Relaxed surfaces of Ti8C5 (R-3m)

Miller indices refer to the conventional cell with roughly a = 6.1 Å, c = 14.9 Å. A slab's termination, or an adsorbate's site, needn't be the most stable one. Unless it was free, the lattice is the bulk crystal's, which may come from another functional.

A (01-15) slab (20 C and 32 Ti atoms), relaxed in r2SCAN with the first 22 atoms held:
52
Lattice="6.121 0 0 3.0605 10.1273 0 0 0 24.9639" pbc="T T F"
C 3.06 4.508 10.521
C 6.121 4.508 10.521
Ti 4.633 5.874 11.1
Ti 7.609 5.874 11.1
Ti 3.06 0.863 11.243
Ti 6.121 0.895 11.201
C 1.53 2.196 11.816
C 4.591 2.196 11.816
C 6.121 7.26 11.816
Ti 3.06 3.497 12.431
Ti 6.121 3.53 12.389
Ti 4.633 8.646 12.532
Ti 7.609 8.646 12.532
C 3.06 10.011 13.112
C 6.121 10.011 13.112
Ti 1.573 1.249 13.691
Ti 4.548 1.249 13.691
Ti 3.06 6.365 13.835
Ti 6.121 6.398 13.792
C 3.06 2.635 14.407
C 4.591 7.699 14.407
C 7.651 7.699 14.407
Ti 4.629 7.894 7.436
Ti 7.613 7.894 7.436
C 3.06 9.164 7.864
C 6.121 9.194 7.925
Ti 6.121 5.535 8.648
Ti 1.453 0.339 8.656
Ti 4.668 0.339 8.656
Ti 3.06 5.501 8.719
C 6.121 1.775 9.153
C 4.582 6.823 9.199
C 7.66 6.823 9.199
Ti 3.06 8.185 9.803
Ti 6.121 8.147 9.889
Ti 1.476 3.112 9.958
Ti 4.645 3.112 9.958
Ti 6.121 9.055 14.961
Ti 1.572 4.031 15.061
Ti 4.549 4.031 15.061
Ti 3.06 9.015 15.075
C 3.06 5.4 15.696
C 6.121 5.37 15.717
Ti 3.06 1.819 16.257
Ti 4.519 6.765 16.298
Ti 7.723 6.765 16.298
Ti 6.121 1.784 16.375
C 3.06 8.051 16.834
C 1.52 3.026 17.032
C 4.601 3.026 17.032
Ti 3.06 4.345 17.485
Ti 6.121 4.374 17.461
